Relaxed surfaces of Ag4TeS5 (I4/m)

Miller indices refer to the conventional cell with roughly a = 8.6 Å, c = 5.3 Å. A slab's termination, or an adsorbate's site, needn't be the most stable one. Unless it was free, the lattice is the bulk crystal's, which may come from another functional.

A (001) slab (16 Ag, 20 S and 4 Te atoms), relaxed in RPBE:
40
Lattice="8.865 0 0 0 8.865 0 0 0 22.3841" pbc="T T F"
Te 0 0 6.867
S 6.314 0.568 7.267
S 0.568 2.551 7.267
S 8.297 6.314 7.267
S 2.551 8.297 7.267
Ag 3.242 1.936 7.441
Ag 6.929 3.242 7.441
Ag 1.936 5.623 7.441
Ag 5.623 6.929 7.441
S 4.433 4.433 7.479
S 0 0 9.582
Ag 6.326 0.75 9.791
Ag 0.75 2.539 9.791
Ag 8.115 6.326 9.791
Ag 2.539 8.115 9.791
Te 4.433 4.433 9.98
S 3.979 1.858 10.059
S 7.007 3.979 10.059
S 1.858 4.887 10.059
S 4.887 7.007 10.059
S 6.291 0.454 12.325
S 0.454 2.574 12.325
S 8.411 6.291 12.325
S 2.574 8.411 12.325
Te 0 0 12.404
Ag 3.682 1.894 12.593
Ag 6.971 3.682 12.593
Ag 1.894 5.183 12.593
Ag 5.183 6.971 12.593
S 4.433 4.433 12.802
S 0 0 14.905
Ag 6.369 1.191 14.944
Ag 1.191 2.496 14.944
Ag 7.674 6.369 14.944
Ag 2.496 7.674 14.944
S 3.865 1.881 15.117
S 6.984 3.865 15.117
S 1.881 5 15.117
S 5 6.984 15.117
Te 4.433 4.433 15.517

A (001) slab with O added as an adsorbate (16 Ag, 1 O, 20 S and 4 Te atoms), relaxed in RPBE with the first 20 atoms held:
41
Lattice="8.865 0 0 0 8.865 0 0 0 22.3841" pbc="T T F"
Te 0 0 5.617
S 6.314 0.568 6.017
S 0.568 2.551 6.017
S 8.297 6.314 6.017
S 2.551 8.297 6.017
Ag 3.242 1.936 6.191
Ag 6.929 3.242 6.191
S 4.433 4.433 6.229
Ag 1.936 5.623 6.191
Ag 5.623 6.929 6.191
S 0 0 8.332
Ag 6.326 0.75 8.541
Ag 0.75 2.539 8.541
Ag 8.115 6.326 8.541
Ag 2.539 8.115 8.541
Te 4.433 4.433 8.73
S 3.979 1.858 8.809
S 7.007 3.979 8.809
S 1.858 4.887 8.809
S 4.887 7.007 8.809
S 6.408 0.733 11.046
S 0.699 2.54 11.043
S 8.184 6.295 11.054
S 2.66 8.191 11.076
Te 0.006 0.075 11.233
Ag 5.404 7.052 11.323
Ag 3.568 1.668 11.374
Ag 7.047 3.511 11.42
Ag 1.754 5.262 11.403
S 4.227 4.124 11.786
S 8.833 0.354 13.721
S 3.788 0.888 13.806
Ag 0.818 2.801 13.832
Ag 6.293 0.748 13.895
Ag 7.975 6.1 13.923
S 5.552 6.745 13.898
Ag 2.441 7.582 13.88
S 1.427 5.283 13.973
S 6.703 3.338 14.174
Te 4.584 4.452 14.25
O 3.285 2.067 14.706

A (001) slab with O added as an adsorbate (16 Ag, 1 O, 20 S and 4 Te atoms), relaxed in RPBE with the first 20 atoms held:
41
Lattice="8.865 0 0 0 8.865 0 0 0 22.3841" pbc="T T F"
Te 0 0 5.617
S 6.314 0.568 6.017
S 0.568 2.551 6.017
S 8.297 6.314 6.017
S 2.551 8.297 6.017
Ag 3.242 1.936 6.191
Ag 6.929 3.242 6.191
S 4.433 4.433 6.229
Ag 1.936 5.623 6.191
Ag 5.623 6.929 6.191
S 0 0 8.332
Ag 6.326 0.75 8.541
Ag 0.75 2.539 8.541
Ag 8.115 6.326 8.541
Ag 2.539 8.115 8.541
Te 4.433 4.433 8.73
S 3.979 1.858 8.809
S 7.007 3.979 8.809
S 1.858 4.887 8.809
S 4.887 7.007 8.809
S 6.341 0.733 11.082
S 8.243 6.31 11.052
S 2.584 8.214 11.092
S 0.748 2.522 11.191
Te 8.848 0.064 11.268
Ag 3.525 1.824 11.348
Ag 6.988 3.65 11.348
Ag 1.812 5.544 11.308
Ag 5.247 7.131 11.373
S 4.094 4.404 11.846
Ag 0.693 3.86 13.487
Ag 7.651 6.332 13.742
S 8.711 8.715 13.727
Ag 6.407 1.234 13.8
S 3.804 1.315 13.812
S 7.052 3.795 13.889
S 5.12 7.057 13.986
Ag 2.5 8.004 14.068
Te 4.299 4.765 14.363
O 3.198 2.505 14.645
S 2.025 5.595 14.749

A (001) slab (16 Ag, 20 S and 4 Te atoms), relaxed in RPBE with the first 20 atoms held:
40
Lattice="8.865 0 0 0 8.865 0 0 0 22.3841" pbc="T T F"
Te 0 0 5.617
S 6.314 0.568 6.017
S 0.568 2.551 6.017
S 8.297 6.314 6.017
S 2.551 8.297 6.017
Ag 3.242 1.936 6.191
Ag 6.929 3.242 6.191
S 4.433 4.433 6.229
Ag 1.936 5.623 6.191
Ag 5.623 6.929 6.191
S 0 0 8.332
Ag 6.326 0.75 8.541
Ag 0.75 2.539 8.541
Ag 8.115 6.326 8.541
Ag 2.539 8.115 8.541
Te 4.433 4.433 8.73
S 3.979 1.858 8.809
S 7.007 3.979 8.809
S 1.858 4.887 8.809
S 4.887 7.007 8.809
S 6.332 0.649 11.025
S 8.197 6.309 11.013
S 0.596 2.559 11.144
S 2.584 8.226 11.057
Te 8.847 0.008 11.264
Ag 1.873 5.413 11.333
Ag 5.414 7.054 11.341
Ag 3.698 1.748 11.358
Ag 7.096 3.572 11.367
S 4.52 4.396 11.619
Ag 1.893 3.064 13.388
S 8.62 0.02 13.706
Ag 6.293 1.079 13.819
S 3.769 1.372 13.906
S 1.757 5.589 13.89
Ag 2.904 7.871 13.889
S 7.067 3.748 14.025
Ag 8.158 6.267 13.964
S 5.567 6.855 14.002
Te 4.795 4.567 14.212

A (001) slab with O2H added as an adsorbate (16 Ag, 1 H, 2 O, 20 S and 4 Te atoms), relaxed in RPBE with the first 20 atoms held:
43
Lattice="8.865 0 0 0 8.865 0 0 0 22.3841" pbc="T T F"
Te 0 0 5.617
S 6.314 0.568 6.017
S 0.568 2.551 6.017
S 8.297 6.314 6.017
S 2.551 8.297 6.017
Ag 3.242 1.936 6.191
Ag 6.929 3.242 6.191
S 4.433 4.433 6.229
Ag 1.936 5.623 6.191
Ag 5.623 6.929 6.191
S 0 0 8.332
Ag 6.326 0.75 8.541
Ag 0.75 2.539 8.541
Ag 8.115 6.326 8.541
Ag 2.539 8.115 8.541
Te 4.433 4.433 8.73
S 3.979 1.858 8.809
S 7.007 3.979 8.809
S 1.858 4.887 8.809
S 4.887 7.007 8.809
S 6.281 0.547 11.009
S 0.543 2.557 11.016
S 8.315 6.263 11.049
S 2.576 8.345 11.126
Te 0.031 0.03 11.248
Ag 5.368 6.973 11.348
Ag 3.598 1.856 11.392
Ag 6.954 3.513 11.359
Ag 1.784 5.182 11.358
S 4.361 4.416 11.557
Ag 3.07 6.963 13.417
S 0.092 0.26 13.687
Ag 1.087 2.623 13.778
S 1.322 5.15 13.88
Ag 7.834 6.001 13.852
S 5.59 7.154 13.891
Ag 6.317 0.687 13.964
S 3.687 1.764 14.02
S 6.865 3.222 13.951
Te 4.605 3.943 14.457
O 4.748 3.669 16.537
O 5.316 2.402 16.971
H 4.503 1.879 17.122

A (001) slab with O2H added as an adsorbate (16 Ag, 1 H, 2 O, 20 S and 4 Te atoms), relaxed in RPBE with the first 20 atoms held:
43
Lattice="8.865 0 0 0 8.865 0 0 0 22.3841" pbc="T T F"
Te 0 0 5.617
S 6.314 0.568 6.017
S 0.568 2.551 6.017
S 8.297 6.314 6.017
S 2.551 8.297 6.017
Ag 3.242 1.936 6.191
Ag 6.929 3.242 6.191
S 4.433 4.433 6.229
Ag 1.936 5.623 6.191
Ag 5.623 6.929 6.191
S 0 0 8.332
Ag 6.326 0.75 8.541
Ag 0.75 2.539 8.541
Ag 8.115 6.326 8.541
Ag 2.539 8.115 8.541
Te 4.433 4.433 8.73
S 3.979 1.858 8.809
S 7.007 3.979 8.809
S 1.858 4.887 8.809
S 4.887 7.007 8.809
S 8.087 6.28 11.044
S 6.316 0.928 11.057
S 0.656 2.503 11.09
Ag 3.18 1.933 11.247
S 2.469 8.171 11.169
Te 8.741 0.085 11.263
Ag 5.457 6.876 11.31
Ag 7.058 3.573 11.415
Ag 1.666 5.561 11.385
S 3.822 4.327 11.995
Ag 4.084 8.833 13.082
S 8.624 8.862 13.822
S 5.48 6.861 13.917
S 6.863 3.866 14.062
Ag 6.508 1.215 14.277
Te 4.516 4.479 14.322
Ag 7.91 6.286 14.297
Ag 1.846 1.089 14.478
S 4.149 1.797 14.925
S 1.215 5.585 15.197
O 1.049 3.996 15.568
H 8.421 3.657 16.804
O 0.504 3.75 17.033

A (001) slab (16 Ag, 20 S and 4 Te atoms), relaxed in r2SCAN:
40
Lattice="8.5846 0 0 0 8.5846 0 0 0 22.3175" pbc="T T F"
Te 4.292 4.292 6.923
S 3.557 1.742 7.244
S 6.842 3.557 7.244
S 1.742 5.028 7.244
S 5.028 6.842 7.244
Ag 6.013 0.928 7.351
Ag 0.928 2.572 7.351
Ag 7.657 6.013 7.351
Ag 2.572 7.657 7.351
S 0 0 7.49
S 4.292 4.292 9.52
Ag 3.435 1.785 9.751
Ag 6.8 3.435 9.751
Ag 1.785 5.149 9.751
Ag 5.149 6.8 9.751
Te 0 0 9.953
S 6.076 0.666 10.043
S 0.666 2.509 10.043
S 7.918 6.076 10.043
S 2.509 7.918 10.043
S 3.626 1.783 12.274
S 6.801 3.626 12.274
S 1.783 4.959 12.274
S 4.959 6.801 12.274
Te 4.292 4.292 12.364
Ag 6.077 0.857 12.567
Ag 0.857 2.508 12.567
Ag 7.728 6.077 12.567
Ag 2.508 7.728 12.567
S 0 0 12.797
S 4.292 4.292 14.827
Ag 3.364 1.72 14.967
Ag 6.864 3.364 14.967
Ag 1.72 5.22 14.967
Ag 5.22 6.864 14.967
S 6.035 0.735 15.074
S 0.735 2.55 15.074
S 7.849 6.035 15.074
S 2.55 7.849 15.074
Te 0 0 15.395

A (101) slab (12 Ag, 15 S and 3 Te atoms), relaxed in r2SCAN with the first 10 atoms held:
30
Lattice="6.6191 0 0 1.0523 6.5349 0 0 0 27.4336" pbc="T T F"
S 6.619 5.639 11.696
Ag 4.479 1.523 12.152
S 3.466 3.893 12.623
Ag 2.216 6.384 13.031
S 6.739 2.425 13.569
Te 5.567 4.742 13.945
S 3.342 0.524 14.32
Ag 2.299 3.101 14.858
S 1.049 5.591 15.266
Ag 5.602 1.426 15.737
S 1.079 1.064 7.403
Ag 6.771 3.323 7.943
S 5.733 5.57 8.176
Ag 3.25 1.455 8.555
S 2.295 4.273 9.182
Te 0.056 0.01 9.338
S 5.25 2.179 9.819
Ag 4.469 4.93 10.365
S 2.025 0.873 10.94
Ag 1.078 3.261 11.244
S 4.612 3.862 16.086
Ag 3.366 6.06 16.771
S 1.38 1.871 17.139
Ag 6.834 4.487 17.438
S 4.314 0.599 18.173
Ag 6.267 2.111 18.854
S 2.22 4.729 18.961
Te 2.727 2.389 19.341
Ag 5.061 5.215 19.533
S 4.839 3.081 20.566

A (112) slab (20 Ag, 25 S and 5 Te atoms), relaxed in r2SCAN with the first 18 atoms held:
50
Lattice="6.6191 0 0 0 12.1404 0 0 0 26.995" pbc="T T F"
S 0.12 3.779 11.587
Ag 0.036 9.724 11.55
Ag 1.164 1.186 12.041
S 1.049 7.348 11.991
Ag 2.299 4.884 12.534
S 2.413 10.862 12.584
S 3.342 2.291 12.988
Ag 3.427 8.487 13.025
Te 4.515 0 13.498
S 4.515 6.07 13.498
Ag 5.602 3.654 13.971
S 5.687 9.849 14.007
S 6.616 1.278 14.411
Ag 0.111 7.257 14.461
S 1.361 4.792 15.004
Ag 1.246 10.954 14.954
Ag 2.374 2.416 15.445
S 2.29 8.361 15.408
S 5.472 11.283 6.989
Te 1.051 0.098 7.508
S 6.469 2.275 7.53
Ag 4.421 1.066 8.268
S 0.311 5.959 8.743
Ag 5.426 9.61 8.76
Ag 1.342 3.632 8.992
S 1.391 10.226 9.006
S 2.303 1.378 9.417
Ag 2.317 7.159 9.575
Ag 3.413 11.115 10.146
S 3.408 4.62 10.203
S 4.309 8.301 10.431
Ag 4.669 2.466 10.709
Te 5.719 6.036 10.893
S 5.577 0.05 11.116
S 3.452 12.091 15.879
Te 3.31 6.105 16.102
Ag 4.36 9.674 16.286
S 4.72 3.84 16.564
Ag 5.616 1.026 16.849
S 5.621 7.52 16.793
Ag 0.093 4.981 17.42
S 0.107 10.762 17.578
S 1.019 1.914 17.989
Ag 1.068 8.508 18.003
Ag 3.603 2.53 18.236
S 2.099 6.182 18.253
Ag 4.608 11.074 18.727
S 2.56 9.865 19.465
Te 1.359 12.042 19.487
S 3.557 0.857 20.007

A (301) slab (20 Ag, 25 S and 5 Te atoms), relaxed in r2SCAN with the first 19 atoms held:
50
Lattice="8.5846 0 0 4.2923 9.0061 0 0 0 27.5304" pbc="T T F"
S 5.009 1.477 11.547
Ag 6.037 7.375 11.743
S 2.524 4.299 11.879
Ag 7.715 1.106 12.231
S 8.585 6.96 12.507
Ag 5.162 3.809 12.784
S 1.769 0.616 13.135
Ag 11.132 6.546 13.272
S 7.868 3.437 13.468
Te 4.292 0.274 13.765
S 5.009 6.118 14.062
Ag 1.745 3.009 14.258
S 11.108 8.939 14.395
Ag 7.715 5.746 14.747
S 4.292 2.595 15.023
Ag 5.162 8.449 15.299
S 10.353 5.256 15.651
Ag 6.84 2.18 15.788
S 7.868 8.078 15.984
S 4.424 3.191 7.704
S 5.797 8.507 7.661
S 6.29 0.383 8.09
Ag 2.903 1.407 8.077
Te 12.247 7.746 8.544
Ag 7.088 6.853 8.843
Ag 6.4 2.703 9.087
S 9.347 5.917 9.117
Ag 3.452 4.084 9.662
S 8.678 2.421 10.116
Ag 9.308 8.272 10.192
S 6.15 4.891 10.443
Ag 2.511 1.68 10.87
S 12.316 7.868 10.939
Te 8.683 4.624 11.16
Te 4.22 4.923 16.308
S 9.244 1.66 16.623
Ag 10.357 7.583 16.728
S 6.746 4.706 16.925
Ag 3.44 1.399 17.287
S 4.256 7.094 17.449
S 6.013 0.785 18.096
Ag 6.591 6.754 18.4
S 3.663 3.692 18.466
Te 8.653 0.746 18.809
Ag 10.003 4.619 18.933
Ag 6.13 3.326 19.109
S 2.469 0.091 19.291
Ag 9.375 8.014 19.37
S 8.433 2.752 20.01
S 8.328 6.023 19.975
